Relaxed structures from a DFT study of Pb on Ga's site in Ga2O3 (C2/m)

They can include metastable forms and reference structures, such as a clean host or a free molecule. Learned potentials proposed many of the starting structures, and made any amorphous part.

A periodic cell (Ga67O102Pb, charge -1), relaxed in r2SCAN:
170
Lattice="-3.3555 -4.5596 -11.2827 -1.3864 -12.1589 5.6413 -10.8701 6.0794 -5.6413" pbc="T T T"
Ga -13.519 1.515 -15.257
O -13.045 -4.572 -13.499
O -13.069 -1.522 -13.49
O -13.038 1.529 -13.485
Ga -10.196 -3.062 -12.948
Ga -10.191 -0.024 -12.949
O -9.184 -4.571 -12.678
O -9.211 -1.547 -12.649
Ga -13.409 -6.09 -12.34
Ga -13.417 -3.049 -12.343
Ga -13.409 0.004 -12.329
O -11.512 -6.096 -11.655
O -11.543 -3.036 -11.659
O -5.379 -4.561 -11.648
O -11.533 -0.013 -11.645
O -7.43 -6.079 -10.956
O -13.565 -7.604 -10.94
O -13.586 -4.56 -10.945
O -7.448 -3.062 -10.908
O -13.596 -1.52 -10.933
Ga -11.713 -10.671 -10.262
Ga -11.713 -4.536 -10.268
Ga -11.676 -7.603 -10.237
Ga -5.546 -6.079 -10.221
Ga -5.521 -3.032 -10.248
Ga -11.705 -1.511 -10.244
Ga -11.714 1.522 -10.224
O -9.822 -4.512 -9.989
O -3.631 -6.087 -9.915
O -9.798 -1.512 -9.912
O -9.809 1.509 -9.905
O -9.743 -7.601 -9.797
Ga -8.787 -9.201 -9.687
Ga -8.788 -6 -9.693
Ga -8.795 -3.029 -9.606
Ga -8.797 0.003 -9.623
O -12.071 -12.181 -9.078
O -12.092 -9.156 -9.138
O -12.093 -6.047 -9.14
O -5.802 -4.535 -9.107
O -12.069 -3.024 -9.087
O -5.89 -1.523 -9.077
O -12.07 0.003 -9.082
O -12.044 3.052 -9.066
O -5.907 -7.599 -9.046
O -8.097 -9.582 -8.059
O -8.098 -5.623 -8.065
O -8.32 0.035 -7.852
O -8.34 -12.274 -7.829
O -8.334 -2.928 -7.843
Ga -5.44 -13.684 -7.301
Ga -5.461 -10.656 -7.312
Ga -11.735 -9.189 -7.345
Ga -5.381 -7.601 -7.272
Ga -11.734 -6.013 -7.346
Ga -5.463 -4.553 -7.315
Ga -11.581 -3.021 -7.316
Ga -5.45 -1.515 -7.303
Ga -11.588 0.014 -7.315
Ga -11.575 3.045 -7.297
O -10.612 -4.563 -7.055
O -4.443 -12.17 -7.022
O -10.613 -10.639 -7.046
O -4.436 -9.151 -7.033
O -10.981 -7.601 -7.039
Pb -8.701 -7.602 -6.954
O -4.432 -6.051 -7.032
O -4.456 -3.031 -7.015
O -10.597 -1.499 -7.026
O -10.587 1.524 -7.022
O -10.576 4.558 -7.021
Ga -8.682 -13.736 -6.657
Ga -8.668 -10.739 -6.676
Ga -8.669 -4.464 -6.687
Ga -2.573 -3.042 -6.665
Ga -8.684 -1.463 -6.679
Ga -8.675 1.537 -6.689
O -6.764 -13.707 -5.988
O -6.743 -10.708 -5.974
O -12.974 -9.169 -5.958
O -12.97 -6.025 -5.955
O -6.746 -4.5 -5.982
O -6.774 -1.488 -5.995
O -6.778 1.523 -5.993
O -6.558 -7.605 -5.846
O -8.838 -12.218 -5.272
O -2.732 -4.571 -5.279
O -8.835 -2.989 -5.29
O -2.711 -1.514 -5.273
O -8.842 0.016 -5.286
O -8.835 3.032 -5.29
O -8.796 -9.343 -5.199
O -8.797 -5.862 -5.203
Ga -6.917 -12.167 -4.585
Ga -6.931 -9.134 -4.572
Ga -13.056 -7.599 -4.595
Ga -6.938 -6.071 -4.575
Ga -6.931 -3.031 -4.602
Ga -6.945 0.002 -4.597
Ga -6.954 3.031 -4.595
O -4.994 -15.191 -4.272
O -11.132 -7.6 -4.275
O -11.186 -4.551 -4.265
O -5.025 -3.018 -4.25
O -11.149 -1.534 -4.287
O -5.038 0.006 -4.255
O -11.155 1.524 -4.276
O -5.001 -12.179 -4.246
O -5.016 -9.145 -4.213
O -5.029 -6.065 -4.214
Ga -3.998 -13.685 -3.962
Ga -4.021 -10.655 -3.963
Ga -10.166 -9.147 -3.985
Ga -4.056 -7.602 -3.979
Ga -10.162 -6.057 -3.983
Ga -4.049 -4.547 -3.968
Ga -10.165 -3.051 -3.988
Ga -4.035 -1.505 -3.971
Ga -10.184 -0.007 -3.981
Ga -10.159 3.035 -3.982
O -7.245 -10.668 -3.408
O -7.336 -7.602 -3.415
O -7.25 -4.527 -3.418
O -7.296 -1.518 -3.442
O -7.311 1.511 -3.436
O -3.549 -13.68 -2.181
O -3.557 -10.648 -2.184
O -9.716 -9.119 -2.206
O -3.573 -7.602 -2.202
O -9.706 -6.073 -2.205
O -3.553 -4.549 -2.206
O -9.695 -3.046 -2.217
O -3.553 -1.526 -2.208
O -3.571 1.491 -2.197
Ga -6.832 -7.593 -1.658
Ga -6.811 -4.552 -1.656
Ga -6.827 -1.528 -1.676
Ga -6.818 -10.636 -1.64
O -5.835 -12.162 -1.351
O -5.836 -9.11 -1.357
O -5.826 -6.078 -1.378
O -11.957 -4.561 -1.382
O -5.826 -3.032 -1.329
Ga -10.058 -7.598 -1.065
Ga -3.914 -6.08 -1.057
Ga -10.048 -4.557 -1.051
Ga -3.907 -3.04 -1.05
Ga -3.95 -12.157 -1.016
Ga -3.93 -9.112 -1.037
Ga -3.912 -0.018 -1.047
O -2.043 -9.106 -0.359
O -8.18 -7.613 -0.369
O -2.04 -6.076 -0.37
O -8.152 -4.551 -0.365
O -2.026 -3.037 -0.338
O -10.231 -6.095 0.34
O -4.079 -4.557 0.328
O -4.119 -10.611 0.377
O -4.095 -7.589 0.374
Ga -2.191 -7.611 1.032
Ga -2.224 -10.635 1.065
Ga -2.201 -4.562 1.063
O -6.467 -6.13 1.305
O -6.441 -9.12 1.383
Ga -5.445 -10.629 1.681
Ga -5.43 -7.606 1.685
O -2.555 -12.168 2.214
O -2.561 -9.118 2.211
O -2.453 -6.106 2.178
Ga -2.079 -12.159 3.98
